Relaxed surfaces of MnIr3Nb12 (Fm-3)

Miller indices refer to the conventional cell with roughly a = 10.3 Å. A slab's termination, or an adsorbate's site, needn't be the most stable one. Unless it was free, the lattice is the bulk crystal's, which may come from another functional.

A (111) slab (12 Ir, 4 Mn and 48 Nb atoms), relaxed in r2SCAN with the first 40 atoms held:
64
Lattice="7.2781 0 0 -3.639 6.303 0 0 0 37.8048" pbc="T T F"
Ir 3.639 2.101 11.847
Nb 1.816 0.002 12.587
Nb 6.368 1.572 12.587
Nb 2.732 4.729 12.587
Ir 0 4.202 13.333
Nb 4.549 0.529 14.078
Nb 1.823 2.099 14.078
Nb 4.546 3.675 14.078
Ir 0 0 14.818
Nb -0.913 2.624 15.564
Nb 1.823 4.2 15.564
Nb -0.91 5.781 15.564
Mn 3.639 2.101 16.304
Nb 5.455 0.002 17.044
Nb 0.913 1.578 17.044
Nb 4.549 4.724 17.044
Ir 0 4.202 17.789
Nb 2.732 0.527 18.53
Nb 5.455 2.103 18.53
Nb 2.729 3.673 18.53
Ir 0 0 19.275
Nb 0.91 2.63 20.02
Nb -1.816 4.2 20.02
Nb 0.907 5.776 20.02
Ir 3.639 2.101 20.761
Nb -0.91 1.579 21.506
Nb 2.726 4.725 21.506
Nb -1.816 6.301 21.506
Mn 0 4.202 22.246
Nb 4.549 0.522 22.986
Nb 1.816 2.103 22.986
Nb 4.552 3.679 22.986
Ir 0 0 23.732
Nb -0.907 2.628 24.472
Nb 1.816 4.204 24.472
Nb -0.91 5.774 24.472
Ir 3.639 2.101 25.218
Nb 0.907 1.574 25.963
Nb -2.729 4.731 25.963
Nb 1.823 6.301 25.963
Ir 3.639 2.101 7.807
Nb 0.751 1.804 8.203
Nb -2.453 4.75 8.203
Nb 1.701 6.052 8.203
Ir 0 4.202 9.002
Nb 2.632 0.559 9.608
Nb 5.478 2 9.608
Nb 2.807 3.744 9.608
Mn 0 0 10.329
Nb 0.934 2.613 11.1
Nb -1.843 4.187 11.1
Nb 0.909 5.805 11.1
Ir 0 4.202 26.693
Nb 2.718 0.501 27.449
Nb 5.485 2.104 27.449
Nb 2.714 3.699 27.449
Mn 0 0 28.126
Nb 0.831 2.584 28.923
Nb -1.817 4.292 28.923
Nb 0.986 5.731 28.923
Ir 3.639 2.101 29.554
Nb 1.726 0.318 30.253
Nb 6.139 1.336 30.253
Nb 3.052 4.649 30.253

A (111) slab (12 Ir, 4 Mn and 48 Nb atoms, net moment 1.2 μB), relaxed in r2SCAN with the first 40 atoms held:
64
Lattice="7.2781 0 0 -3.639 6.303 0 0 0 37.8096" pbc="T T F"
Ir 0 4.202 11.847
Nb 4.549 0.529 12.592
Nb 1.823 2.099 12.592
Nb 4.546 3.675 12.592
Ir 0 0 13.333
Nb -0.913 2.624 14.078
Nb 1.823 4.2 14.078
Nb -0.91 5.781 14.078
Mn 3.639 2.101 14.818
Nb 5.455 0.002 15.558
Nb 0.913 1.578 15.558
Nb 4.549 4.724 15.558
Ir 0 4.202 16.304
Nb 2.732 0.527 17.044
Nb 5.455 2.103 17.044
Nb 2.729 3.673 17.044
Ir 0 0 17.789
Nb 0.91 2.63 18.535
Nb -1.816 4.2 18.535
Nb 0.907 5.776 18.535
Ir 3.639 2.101 19.275
Nb -0.91 1.579 20.02
Nb 2.726 4.725 20.02
Nb -1.816 6.301 20.02
Mn 0 4.202 20.761
Nb 4.549 0.522 21.501
Nb 1.816 2.103 21.501
Nb 4.552 3.679 21.501
Ir 0 0 22.246
Nb -0.907 2.628 22.987
Nb 1.816 4.204 22.987
Nb -0.91 5.774 22.987
Ir 3.639 2.101 23.732
Nb 0.907 1.574 24.477
Nb -2.729 4.731 24.477
Nb 1.823 6.301 24.477
Ir 0 4.202 25.218
Nb 2.726 0.523 25.963
Nb 5.462 2.099 25.963
Nb 2.729 3.68 25.963
Ir 0 4.202 7.813
Nb 2.167 0.389 8.202
Nb 5.858 1.683 8.202
Nb 2.892 4.232 8.202
Mn 0 0 9.202
Nb 1.091 2.693 9.603
Nb -1.852 4.012 9.603
Nb 0.761 5.901 9.603
Ir 3.639 2.101 10.314
Nb -0.844 1.583 11.107
Nb 2.69 4.78 11.107
Nb -1.846 6.242 11.107
Mn 0 0 26.709
Nb 0.905 2.605 27.434
Nb -1.836 4.216 27.434
Nb 0.93 5.784 27.434
Ir 3.639 2.101 28.11
Nb 1.8 0.088 28.94
Nb 6.302 1.514 28.94
Nb 2.815 4.7 28.94
Ir 0 4.202 29.566
Nb 4.208 0.418 30.258
Nb 1.897 2.45 30.258
Nb 4.813 3.435 30.258
